Relaxed structures: P3221 SiO2(10-10) on I-4 InPS4(100)

4 cells of SiO2(10-10) on 2 of InPS4(100), with [2-42-3] along [011]; the film is strained by +1.9% and −4.5% in the plane and +0.7% along its normal. The learned potential PET-MAD placed the film on the substrate, for up to three pairs of terminations. DFT then relaxed up to 6 Å on each side of the interface, with the rest of the substrate held and the rest of the film rigid, and the same atoms of each slab alone.

The interface (14 In, 120 O, 14 P, 56 S and 60 Si atoms), relaxed in r2SCAN+rVV10:
264
Lattice="5.6373 9.0581 0 -5.6373 9.0581 0 0 0 56" pbc="T T F"
S -1.844 7.943 7.415
S 3.793 7.943 7.415
S 1.341 5.667 7.569
S 1.341 14.725 7.569
P -3.051 6.724 8.572
P 2.586 6.724 8.572
In -0.456 8.206 9.417
In -0.456 17.264 9.417
S -1.564 5.721 9.728
S -1.564 14.779 9.728
S -3.822 7.907 10.127
S 1.815 7.907 10.127
S 1.068 3.353 10.23
S 1.068 12.412 10.23
S -1.405 10.263 10.489
S 4.233 10.263 10.489
P -0.011 2.244 11.57
In -2.82 4.534 11.573
In 2.818 4.534 11.573
P -0.01 11.303 11.57
S -4.306 10.203 12.646
S 1.331 10.203 12.646
S -1.091 3.345 12.926
S -1.091 12.403 12.926
S -1.728 7.874 13.047
S 3.909 7.874 13.047
S 1.47 5.713 13.305
S 1.47 14.771 13.305
In 0 0 14.396
P -2.819 6.794 14.396
P 2.819 6.794 14.396
In 0 9.058 14.396
S -1.47 5.713 15.486
S -1.47 14.771 15.486
S -3.909 7.874 15.744
S 1.728 7.874 15.744
S 1.091 3.345 15.866
S 1.091 12.403 15.866
S -1.349 10.242 16.124
S 4.289 10.242 16.124
P 0 2.264 17.214
In -2.819 4.529 17.214
In 2.819 4.529 17.214
P 0 11.323 17.214
S -4.289 10.242 18.305
S 1.349 10.242 18.305
S -1.091 3.345 18.563
S -1.091 12.403 18.563
S -1.728 7.874 18.684
S 3.909 7.874 18.684
S 1.47 5.713 18.942
S 1.47 14.771 18.942
In 0 0 20.033
P -2.819 6.794 20.033
P 2.819 6.794 20.033
In 0 9.058 20.033
S -1.47 5.713 21.124
S -1.47 14.771 21.124
S -3.919 7.855 21.396
S 1.736 7.894 21.387
S 1.039 3.372 21.53
S -1.423 10.389 21.601
S 0.991 12.544 21.561
S 4.314 10.157 21.816
In 2.888 13.428 22.816
In -2.794 13.556 22.822
P 0.051 2.178 22.868
P -0.069 11.305 22.866
S 1.08 10.126 23.935
S -4.145 10.283 23.968
S -1.083 3.183 24.231
S -1.174 12.4 24.235
S -0.749 16.499 24.353
S 1.753 6.029 24.52
S 1.906 14.491 24.973
S -1.501 7.902 25.056
P 3.243 7.037 25.453
In -5.196 9.126 25.915
P -2.373 6.388 26.101
S 2.57 8.848 26.091
In 0.225 8.634 26.625
S -1.049 4.928 26.858
O -3.611 9.992 27.065
S -1.899 15.042 27.198
O 4.927 8.958 27.635
O 0.355 10.466 27.576
S -3.647 7.057 27.651
O 0.006 7.391 28.34
Si 4.217 7.733 28.356
Si -3.333 9.184 28.383
Si -0.251 5.849 28.62
Si 0.802 10.95 28.977
O 1.078 5.045 29.134
O -1.855 9.325 29.097
O 2.34 11.372 29.218
O 2.896 8.099 29.313
O -0.328 16.144 29.366
O -4.379 9.517 29.602
O -0.232 11.94 29.714
O -1.4 5.531 29.769
O -0.759 2.261 30.06
O 0.679 9.495 30.096
O -2.123 13.767 30.227
Si 1.91 4.457 30.383
Si -0.978 9.122 30.424
Si 0.679 1.649 30.524
O 1.734 2.861 30.523
O -3.495 7.055 30.537
Si 3.333 11.292 30.502
Si 2.166 8.675 30.607
Si 0.558 15.777 30.622
Si -0.725 13.11 30.722
O 0.455 14.189 30.841
Si -2.04 6.465 30.91
O -0.987 7.679 31.088
O 3.026 9.873 31.24
O 2.871 12.423 31.546
O -1.464 10.114 31.583
O 1.377 5.14 31.763
O 1.804 7.683 31.803
O -0.081 16.584 31.856
O 0.509 1.07 32.031
O -0.888 12.539 32.228
O -2.15 5.766 32.352
Si 1.782 6.349 32.748
Si -2.368 4.246 32.827
Si -5.223 8.714 32.807
Si -0.993 11.041 32.809
O 0.451 10.537 33.349
O -0.95 3.699 33.359
O 3.254 6.066 33.367
O -3.75 8.338 33.364
O 0.69 6.518 33.949
O 4.918 8.782 33.949
O -2.129 11.047 33.949
O 2.099 13.311 33.949
O 1.475 3.654 34.464
O -1.344 8.183 34.464
O 2.884 10.447 34.464
O 0.065 14.976 34.464
Si -0.114 3.474 34.703
Si -2.933 8.003 34.703
Si 1.295 10.268 34.703
Si -1.524 14.797 34.703
Si 0.053 7.565 35.013
Si 4.281 9.829 35.013
Si -2.765 12.094 35.013
Si 1.462 14.358 35.013
O -0.304 1.961 35.211
O -3.122 6.49 35.211
O 1.106 8.755 35.211
O -1.713 13.284 35.211
O -0.719 4.428 35.851
O 3.509 6.692 35.851
O -3.538 8.957 35.851
O 0.69 11.221 35.851
O -0.137 6.878 36.457
O 4.091 9.143 36.457
O -2.956 11.407 36.457
O 1.272 13.672 36.457
Si -0.276 5.386 37.059
Si 3.952 7.651 37.059
Si -3.094 9.915 37.059
Si 1.134 12.18 37.059
O 1.164 4.891 37.605
O -1.655 9.42 37.605
O 2.573 11.685 37.605
O -0.245 16.214 37.605
O -1.424 5.385 38.199
O 2.804 7.65 38.199
O -4.243 9.914 38.199
O -0.015 12.179 38.199
O -0.639 2.522 38.713
O -3.458 7.051 38.713
O 0.77 9.315 38.713
O -2.048 13.844 38.713
Si 2 4.606 38.953
Si -0.819 9.135 38.953
Si 3.409 11.4 38.953
Si 0.59 15.929 38.953
Si 0.758 1.903 39.263
Si -2.061 6.433 39.263
Si 2.167 8.697 39.263
Si -0.652 13.226 39.263
O 1.81 3.094 39.461
O -1.008 7.623 39.461
O 3.22 9.887 39.461
O 0.401 14.416 39.461
O 1.395 5.56 40.101
O -1.424 10.089 40.101
O 2.804 12.353 40.101
O -0.014 16.882 40.101
O 0.568 1.217 40.706
O -2.251 5.746 40.706
O 1.977 8.011 40.706
O -0.842 12.54 40.706
Si -2.39 4.254 41.308
Si 1.838 6.519 41.308
Si -5.208 8.783 41.308
Si -0.98 11.048 41.308
O -0.95 3.759 41.854
O 3.278 6.024 41.854
O -3.769 8.288 41.854
O 0.459 10.553 41.854
O 0.69 6.518 42.448
O 4.918 8.782 42.448
O -2.129 11.047 42.448
O 2.099 13.311 42.448
O 1.475 3.654 42.963
O -1.344 8.183 42.963
O 2.884 10.447 42.963
O 0.065 14.976 42.963
Si -0.114 3.474 43.202
Si -2.933 8.003 43.202
Si 1.295 10.268 43.202
Si -1.524 14.797 43.202
Si 0.061 7.562 43.509
Si 4.289 9.826 43.509
Si -2.758 12.091 43.509
Si 1.47 14.355 43.509
O -0.296 1.962 43.711
O -3.115 6.491 43.711
O 1.113 8.755 43.711
O -1.706 13.284 43.711
O -0.764 4.429 44.337
O 3.464 6.693 44.337
O -3.583 8.958 44.337
O 0.645 11.222 44.337
O -0.056 6.844 44.944
O 4.172 9.108 44.944
O -2.874 11.373 44.944
O 1.354 13.637 44.944
Si -0.325 5.382 45.558
Si 3.902 7.646 45.558
Si -3.144 9.911 45.558
Si 1.084 12.175 45.558
O 0.904 4.663 46.285
O -1.915 9.192 46.285
O 2.313 11.457 46.285
O -0.506 15.986 46.285
O -1.549 5.574 46.618
O 2.679 7.838 46.618
O -4.368 10.103 46.618
O -0.14 12.367 46.618
O 0.271 8.564 47.444
O 4.498 10.829 47.444
O -2.548 13.093 47.444
O 1.68 15.358 47.444
Si 0.399 1.843 47.654
Si -2.42 6.372 47.654
Si 1.808 8.636 47.654
Si -1.011 13.165 47.654
Si 1.572 4.621 47.802
Si -1.246 9.15 47.802
Si 2.982 11.415 47.802
Si 0.163 15.944 47.802
O 0.943 3.132 48.393
O -1.876 7.662 48.393
O 2.352 9.926 48.393
O -0.467 14.455 48.393
O 1.481 5.968 48.561
O -1.338 10.497 48.561
O 2.89 12.762 48.561
O 0.071 17.291 48.561

The strained slab of P3221 SiO2(10-10) alone (120 O and 60 Si atoms), relaxed in r2SCAN+rVV10:
180
Lattice="5.6373 9.0581 0 -5.6373 9.0581 0 0 0 34.56" pbc="T T F"
O -0.42 6.677 6.941
O -3.248 11.198 6.938
O 4.034 9.329 7.3
O 1.244 13.886 7.332
Si -0.278 5.651 8.036
Si -3.098 10.177 8.036
Si 4.046 8.085 8.154
Si 1.24 12.626 8.164
O 1.076 4.918 8.492
O -1.742 9.45 8.492
O 2.496 11.693 8.5
O -0.327 16.225 8.501
O -1.461 5.272 9.096
O 2.776 7.613 9.064
O -4.278 9.8 9.099
O -0.038 12.149 9.059
O -0.676 2.488 9.571
O -3.496 7.02 9.571
O 0.717 9.306 9.557
O -2.102 13.835 9.553
Si 1.954 4.567 9.797
Si -0.865 9.096 9.797
Si 3.379 11.359 9.809
Si 0.558 15.89 9.808
Si 0.706 1.85 10.102
Si -2.115 6.379 10.099
Si 2.094 8.672 10.106
Si -0.724 13.204 10.105
O 1.808 3.017 10.213
O -1.012 7.545 10.211
O 3.183 9.839 10.309
O 0.359 14.373 10.314
O 1.385 5.456 11.021
O -1.434 9.983 11.022
O 2.803 12.3 10.995
O -0.016 16.833 10.994
O 1.889 7.97 11.54
O -0.929 12.497 11.537
O 0.515 1.208 11.568
O -2.305 5.735 11.565
Si -2.407 4.242 12.179
Si 1.814 6.488 12.176
Si -5.225 8.772 12.179
Si -1.005 11.016 12.176
O -0.959 3.784 12.737
O 3.269 6.052 12.736
O -3.778 8.313 12.737
O 0.451 10.582 12.736
O 0.68 6.529 13.328
O 4.908 8.794 13.328
O -2.138 11.058 13.328
O 2.09 13.323 13.328
O 1.465 3.665 13.842
O -1.353 8.194 13.842
O 2.875 10.459 13.842
O 0.056 14.988 13.842
Si -0.124 3.485 14.082
Si -2.942 8.014 14.082
Si 1.286 10.279 14.082
Si -1.533 14.808 14.082
Si 0.044 7.576 14.392
Si 4.271 9.841 14.392
Si -2.775 12.105 14.392
Si 1.453 14.37 14.392
O -0.313 1.973 14.59
O -3.132 6.502 14.59
O 1.096 8.766 14.59
O -1.723 13.295 14.59
O -0.728 4.439 15.23
O 3.499 6.703 15.23
O -3.547 8.968 15.23
O 0.681 11.232 15.23
O -0.147 6.89 15.836
O 4.081 9.154 15.836
O -2.965 11.419 15.836
O 1.263 13.683 15.836
Si -0.285 5.398 16.438
Si 3.943 7.662 16.438
Si -3.104 9.927 16.438
Si 1.124 12.191 16.438
O 1.154 4.903 16.984
O -1.664 9.432 16.984
O 2.563 11.696 16.984
O -0.255 16.225 16.984
O -1.433 5.397 17.578
O 2.794 7.661 17.578
O -4.252 9.926 17.578
O -0.024 12.19 17.578
O -0.649 2.533 18.092
O -3.467 7.062 18.092
O 0.76 9.326 18.092
O -2.058 13.856 18.092
Si 1.99 4.618 18.332
Si -0.828 9.147 18.332
Si 3.399 11.411 18.332
Si 0.581 15.94 18.332
Si 0.748 1.915 18.642
Si -2.071 6.444 18.642
Si 2.158 8.709 18.642
Si -0.661 13.238 18.642
O 1.801 3.105 18.84
O -1.018 7.634 18.84
O 3.21 9.899 18.84
O 0.391 14.428 18.84
O 1.385 5.571 19.48
O -1.433 10.1 19.48
O 2.795 12.365 19.48
O -0.024 16.894 19.48
O 0.558 1.228 20.085
O -2.261 5.757 20.085
O 1.967 8.022 20.085
O -0.851 12.551 20.085
Si -2.399 4.265 20.687
Si 1.829 6.53 20.687
Si -5.218 8.794 20.687
Si -0.99 11.059 20.687
O -0.96 3.77 21.233
O 3.268 6.035 21.233
O -3.778 8.3 21.233
O 0.45 10.564 21.233
O 0.68 6.529 21.827
O 4.908 8.794 21.827
O -2.138 11.058 21.827
O 2.09 13.323 21.827
O 1.465 3.665 22.342
O -1.353 8.194 22.342
O 2.875 10.459 22.342
O 0.056 14.988 22.342
Si -0.124 3.485 22.581
Si -2.942 8.014 22.581
Si 1.286 10.279 22.581
Si -1.533 14.808 22.581
Si 0.052 7.573 22.888
Si 4.279 9.838 22.888
Si -2.767 12.102 22.888
Si 1.461 14.367 22.888
O -0.306 1.973 23.09
O -3.124 6.502 23.09
O 1.103 8.767 23.09
O -1.715 13.296 23.09
O -0.774 4.44 23.716
O 3.454 6.705 23.716
O -3.593 8.969 23.716
O 0.635 11.234 23.716
O -0.065 6.855 24.323
O 4.163 9.12 24.323
O -2.884 11.384 24.323
O 1.344 13.649 24.323
Si -0.335 5.393 24.937
Si 3.893 7.658 24.937
Si -3.154 9.922 24.937
Si 1.074 12.187 24.937
O 0.894 4.675 25.664
O -1.925 9.204 25.664
O 2.304 11.468 25.664
O -0.515 15.997 25.664
O -1.559 5.585 25.997
O 2.669 7.85 25.997
O -4.377 10.114 25.997
O -0.149 12.379 25.997
O 0.261 8.576 26.823
O 4.489 10.84 26.823
O -2.558 13.105 26.823
O 1.67 15.369 26.823
Si 0.389 1.854 27.033
Si -2.43 6.383 27.033
Si 1.798 8.648 27.033
Si -1.02 13.177 27.033
Si 1.563 4.633 27.181
Si -1.256 9.162 27.181
Si 2.972 11.426 27.181
Si 0.154 15.956 27.181
O 0.933 3.144 27.772
O -1.885 7.673 27.772
O 2.342 9.938 27.772
O -0.476 14.467 27.772
O 1.471 5.979 27.94
O -1.348 10.509 27.94
O 2.88 12.773 27.94
O 0.062 17.302 27.94

The interface (14 In, 120 O, 14 P, 56 S and 60 Si atoms), relaxed in r2SCAN+rVV10:
264
Lattice="5.6373 9.0581 0 -5.6373 9.0581 0 0 0 56" pbc="T T F"
S -1.844 7.943 7.037
S 3.793 7.943 7.037
S 1.341 5.667 7.191
S 1.341 14.725 7.191
P -3.051 6.724 8.194
P 2.586 6.724 8.194
In -0.456 8.206 9.039
In -0.456 17.264 9.039
S -1.564 5.721 9.35
S -1.564 14.779 9.35
S -3.822 7.907 9.748
S 1.815 7.907 9.748
S 1.068 3.353 9.852
S 1.068 12.412 9.852
S -1.405 10.263 10.111
S 4.233 10.263 10.111
P -0.011 2.244 11.192
In -2.82 4.534 11.195
In 2.818 4.534 11.195
P -0.01 11.303 11.192
S -4.306 10.203 12.267
S 1.331 10.203 12.267
S -1.091 3.345 12.547
S -1.091 12.403 12.547
S -1.728 7.874 12.669
S 3.909 7.874 12.669
S 1.47 5.713 12.927
S 1.47 14.771 12.927
In 0 0 14.018
P -2.819 6.794 14.018
P 2.819 6.794 14.018
In 0 9.058 14.018
S -1.47 5.713 15.108
S -1.47 14.771 15.108
S -3.909 7.874 15.366
S 1.728 7.874 15.366
S 1.091 3.345 15.488
S 1.091 12.403 15.488
S -1.349 10.242 15.745
S 4.289 10.242 15.745
P 0 2.264 16.836
In -2.819 4.529 16.836
In 2.819 4.529 16.836
P 0 11.323 16.836
S -4.289 10.242 17.927
S 1.349 10.242 17.927
S -1.091 3.345 18.185
S -1.091 12.403 18.185
S -1.728 7.874 18.306
S 3.909 7.874 18.306
S 1.47 5.713 18.564
S 1.47 14.771 18.564
In 0 0 19.655
P -2.819 6.794 19.655
P 2.819 6.794 19.655
In 0 9.058 19.655
S -1.47 5.713 20.746
S -1.47 14.771 20.746
S -3.9 7.896 21.011
S 1.715 7.852 21.016
S 1.078 12.653 21.07
S 1.049 3.349 21.211
S -1.27 10.327 21.315
S 4.178 10.322 21.255
P 0.142 11.376 22.366
P -0.148 2.241 22.484
In -2.813 4.61 22.509
In -2.777 13.478 22.531
S 1.594 10.433 23.411
S -4.566 10.107 23.596
S -1.005 12.262 23.781
S -1.171 3.359 23.866
S -0.508 7.841 23.919
S -3.596 6.233 24.291
S 3.839 7.106 24.441
S 1.909 4.627 24.923
P -2.05 7.345 25.128
In 0.222 17.429 25.29
In 0.446 9.639 25.513
S -2.976 8.978 25.826
P 3.34 5.721 25.853
S -0.406 13.973 26.405
S 2.724 9.466 26.466
S -1.073 6.34 26.671
O -0.621 10.454 27.081
O 2.557 6.166 27.183
O -0.162 17.421 27.29
O 2.398 13.26 27.649
O -0.999 2.489 27.857
O -3.762 6.843 28.173
Si -2.193 7.089 28.329
Si 3.132 12.104 28.322
O 0.816 4.385 28.38
Si 2.178 5.236 28.529
Si 2.204 9.399 28.481
Si -0.679 9.678 28.485
Si -0.658 13.921 28.536
Si 0.466 16.64 28.516
O -1.921 8.649 28.627
O 0.697 8.81 28.608
O -2.184 13.336 28.65
Si -0.018 3.135 28.958
O 2.335 10.915 29.084
O -0.527 15.446 29.051
O 3.034 8.48 29.532
O 0.164 12.979 29.535
O -1.492 6.311 29.572
O 1.006 2.147 29.716
O -1.448 3.724 29.825
O -4.821 8.518 29.788
O -0.775 10.564 29.84
O 2.037 6.098 29.86
Si -1.797 5.177 30.642
Si 2.378 7.486 30.619
Si -0.461 11.935 30.604
Si -4.763 9.849 30.653
O -0.605 1.018 31.248
O -3.292 5.409 31.224
O 0.951 7.93 31.241
O -1.877 12.421 31.239
O -0.694 5.142 31.821
O 3.486 7.327 31.787
O -3.598 9.646 31.788
O 0.664 11.84 31.772
O 1.272 3.418 32.317
O -1.549 7.95 32.309
O 2.662 10.186 32.347
O -0.13 14.741 32.314
Si 1.464 14.901 32.537
Si 0.051 8.134 32.552
Si 4.236 10.385 32.585
Si -2.763 12.657 32.552
Si -0.132 4.036 32.867
Si -2.951 8.565 32.867
Si 1.277 10.829 32.867
Si -1.542 15.358 32.867
O -1.185 2.846 33.065
O 3.043 5.11 33.065
O -4.004 7.375 33.065
O 0.224 9.639 33.065
O 0.639 7.173 33.705
O 4.868 9.438 33.705
O -2.179 11.702 33.705
O 2.049 13.967 33.705
O 0.058 4.722 34.311
O 4.285 6.987 34.311
O -2.761 9.251 34.311
O 1.467 11.516 34.311
Si 0.196 6.214 34.913
Si 4.424 8.479 34.913
Si -2.622 10.743 34.913
Si 1.605 13.008 34.913
O -1.243 6.709 35.459
O 2.985 8.974 35.459
O -4.062 11.238 35.459
O 0.166 13.503 35.459
O 1.344 6.215 36.053
O -1.474 10.744 36.053
O 2.754 13.009 36.053
O -0.065 17.538 36.053
O -0.85 2.285 36.567
O -3.668 6.814 36.567
O 0.56 9.079 36.567
O -2.259 13.608 36.567
Si 0.74 2.465 36.807
Si -2.079 6.994 36.807
Si 2.149 9.259 36.807
Si -0.67 13.788 36.807
Si 1.982 5.168 37.117
Si -0.837 9.697 37.117
Si 3.391 11.961 37.117
Si 0.572 16.491 37.117
O 0.929 3.978 37.315
O -1.89 8.507 37.315
O 2.338 10.771 37.315
O -0.48 15.3 37.315
O -1.474 6.041 37.955
O 2.754 8.305 37.955
O -4.293 10.57 37.955
O -0.065 12.834 37.955
O -2.056 3.59 38.561
O 2.172 5.854 38.561
O -4.875 8.119 38.561
O -0.647 10.383 38.561
Si -1.918 5.082 39.162
Si 2.31 7.346 39.162
Si -4.736 9.611 39.162
Si -0.509 11.876 39.162
O -0.539 1.048 39.709
O -3.357 5.577 39.709
O 0.871 7.841 39.709
O -1.948 12.37 39.709
O -0.769 5.083 40.303
O 3.458 7.347 40.303
O -3.588 9.612 40.303
O 0.64 11.876 40.303
O 1.264 3.418 40.817
O -1.554 7.947 40.817
O 2.674 10.211 40.817
O -0.145 14.74 40.817
Si 0.035 8.126 41.057
Si 4.263 10.391 41.057
Si -2.784 12.655 41.057
Si 1.444 14.92 41.057
Si -0.132 4.036 41.366
Si -2.951 8.565 41.366
Si 1.277 10.829 41.366
Si -1.542 15.358 41.366
O -1.185 2.846 41.564
O 3.043 5.11 41.564
O -4.004 7.375 41.564
O 0.224 9.639 41.564
O 0.639 7.173 42.204
O 4.868 9.438 42.204
O -2.179 11.702 42.204
O 2.049 13.967 42.204
O 0.095 4.711 42.81
O 4.323 6.976 42.81
O -2.724 9.24 42.81
O 1.504 11.505 42.81
Si 0.237 6.2 43.414
Si 4.465 8.465 43.414
Si -2.581 10.729 43.414
Si 1.647 12.994 43.414
O -1.184 6.631 44.044
O 3.044 8.895 44.044
O -4.003 11.16 44.044
O 0.225 13.424 44.044
O 1.42 6.22 44.521
O -1.399 10.749 44.521
O 2.829 13.014 44.521
O 0.011 17.543 44.521
O -0.828 2.226 45.021
O -3.646 6.755 45.021
O 0.582 9.02 45.021
O -2.237 13.549 45.021
Si 0.745 2.443 45.335
Si -2.074 6.972 45.335
Si 2.154 9.237 45.335
Si -0.664 13.766 45.335
Si 2.022 5.141 45.566
Si -0.797 9.67 45.566
Si 3.431 11.934 45.566
Si 0.613 16.463 45.566
O 0.931 3.982 45.764
O -1.888 8.511 45.764
O 2.34 10.775 45.764
O -0.479 15.304 45.764
O -1.602 6.063 46.588
O 2.626 8.328 46.588
O -4.42 10.592 46.588
O -0.192 12.857 46.588
O -1.964 3.566 47.005
O 2.264 5.83 47.005
O -4.783 8.095 47.005
O -0.555 10.36 47.005
Si -2.196 5.016 47.656
Si 2.032 7.28 47.656
Si -5.015 9.545 47.656
Si -0.787 11.809 47.656
O -0.095 0.781 48.944
O -2.914 5.31 48.944
O 1.314 7.574 48.944
O -1.504 12.104 48.944

The strained slab of P3221 SiO2(10-10) alone (120 O and 60 Si atoms), relaxed in r2SCAN+rVV10:
180
Lattice="5.6373 9.0581 0 -5.6373 9.0581 0 0 0 35.84" pbc="T T F"
O 3.072 9.398 7.057
O 0.284 13.912 7.067
O 1.967 6.798 7.389
O -0.837 11.333 7.4
Si 0.439 15.422 7.628
O 0.567 9.017 7.745
Si 3.246 10.869 7.705
O -2.236 13.564 7.733
O -0.864 2.309 7.759
O -3.667 6.836 7.753
Si 2.052 8.366 7.847
Si -0.758 12.901 7.856
O -0.763 16.277 7.994
O 0.855 4.415 8.099
O -1.976 8.962 8.115
Si 2.155 5.399 8.238
O 2.055 11.671 8.205
Si -0.662 9.932 8.251
Si -0.046 3.28 8.821
Si -2.867 7.812 8.824
O 2.593 8.44 9.375
O -0.239 12.986 9.389
O 0.969 2.229 9.597
O -1.247 4.082 9.612
O -1.849 6.766 9.601
O -4.082 8.596 9.614
O 2.264 5.854 9.807
O -0.554 10.388 9.817
Si -1.792 5.369 10.485
Si 2.307 7.329 10.509
Si -4.614 9.893 10.483
Si -0.51 11.864 10.516
O -0.515 0.849 11.057
O -3.331 5.38 11.058
O 0.841 7.72 11.074
O -1.98 12.248 11.077
O 3.454 7.348 11.648
O -3.578 9.754 11.749
O 0.636 11.883 11.655
O -0.76 5.228 11.753
O 1.25 3.429 12.146
O -1.567 7.958 12.147
O 2.675 10.216 12.14
O -0.143 14.747 12.138
Si 0.027 8.112 12.401
Si 4.274 10.36 12.375
Si -2.793 12.641 12.402
Si 1.457 14.889 12.374
Si -0.138 4.03 12.706
Si -2.956 8.559 12.706
Si 1.272 10.824 12.706
Si -1.547 15.353 12.706
O -1.19 2.84 12.904
O 3.038 5.105 12.904
O -4.009 7.369 12.904
O 0.219 9.634 12.904
O 0.634 7.168 13.544
O 4.862 9.432 13.544
O -2.184 11.697 13.544
O 2.044 13.961 13.544
O 0.053 4.717 14.15
O 4.28 6.981 14.15
O -2.766 9.246 14.15
O 1.462 11.51 14.15
Si 0.191 6.209 14.752
Si 4.419 8.473 14.752
Si -2.628 10.738 14.752
Si 1.6 13.002 14.752
O -1.248 6.704 15.298
O 2.98 8.968 15.298
O -4.067 11.233 15.298
O 0.161 13.497 15.298
O 1.339 6.21 15.892
O -1.479 10.739 15.892
O 2.749 13.003 15.892
O -0.07 17.532 15.892
O -0.855 2.28 16.406
O -3.673 6.809 16.406
O 0.555 9.074 16.406
O -2.264 13.603 16.406
Si 0.734 2.46 16.646
Si -2.084 6.989 16.646
Si 2.144 9.253 16.646
Si -0.675 13.782 16.646
Si 1.976 5.162 16.956
Si -0.842 9.691 16.956
Si 3.386 11.956 16.956
Si 0.567 16.485 16.956
O 0.924 3.973 17.154
O -1.895 8.502 17.154
O 2.333 10.766 17.154
O -0.485 15.295 17.154
O -1.48 6.035 17.794
O 2.748 8.3 17.794
O -4.298 10.564 17.794
O -0.07 12.829 17.794
O -2.062 3.584 18.4
O 2.166 5.849 18.4
O -4.88 8.114 18.4
O -0.652 10.378 18.4
Si -1.923 5.077 19.001
Si 2.305 7.341 19.001
Si -4.742 9.606 19.001
Si -0.514 11.87 19.001
O -0.544 1.042 19.548
O -3.362 5.572 19.548
O 0.866 7.836 19.548
O -1.953 12.365 19.548
O -0.775 5.077 20.142
O 3.453 7.342 20.142
O -3.593 9.607 20.142
O 0.635 11.871 20.142
O 1.259 3.412 20.656
O -1.559 7.941 20.656
O 2.669 10.206 20.656
O -0.15 14.735 20.656
Si 0.03 8.121 20.896
Si 4.258 10.386 20.896
Si -2.789 12.65 20.896
Si 1.439 14.915 20.896
Si -0.138 4.03 21.205
Si -2.956 8.559 21.205
Si 1.272 10.824 21.205
Si -1.547 15.353 21.205
O -1.19 2.84 21.404
O 3.038 5.105 21.404
O -4.009 7.369 21.404
O 0.219 9.634 21.404
O 0.634 7.168 22.044
O 4.862 9.432 22.044
O -2.184 11.697 22.044
O 2.044 13.961 22.044
O 0.09 4.706 22.649
O 4.318 6.97 22.649
O -2.729 9.235 22.649
O 1.499 11.499 22.649
Si 0.232 6.195 23.253
Si 4.46 8.459 23.253
Si -2.587 10.724 23.253
Si 1.641 12.988 23.253
O -1.189 6.625 23.883
O 3.039 8.89 23.883
O -4.008 11.155 23.883
O 0.22 13.419 23.883
O 1.415 6.215 24.36
O -1.404 10.744 24.36
O 2.824 13.008 24.36
O 0.006 17.538 24.36
O -0.833 2.221 24.86
O -3.651 6.75 24.86
O 0.577 9.014 24.86
O -2.242 13.543 24.86
Si 0.74 2.438 25.174
Si -2.079 6.967 25.174
Si 2.149 9.232 25.174
Si -0.67 13.761 25.174
Si 2.017 5.135 25.405
Si -0.802 9.664 25.405
Si 3.426 11.929 25.405
Si 0.608 16.458 25.405
O 0.926 3.976 25.603
O -1.893 8.505 25.603
O 2.335 10.77 25.603
O -0.484 15.299 25.603
O -1.607 6.058 26.428
O 2.621 8.322 26.428
O -4.426 10.587 26.428
O -0.197 12.851 26.428
O -1.969 3.561 26.844
O 2.259 5.825 26.844
O -4.788 8.09 26.844
O -0.56 10.354 26.844
Si -2.201 5.01 27.496
Si 2.027 7.275 27.496
Si -5.02 9.539 27.496
Si -0.792 11.804 27.496
O -0.1 0.775 28.784
O -2.919 5.304 28.784
O 1.309 7.569 28.784
O -1.509 12.098 28.784
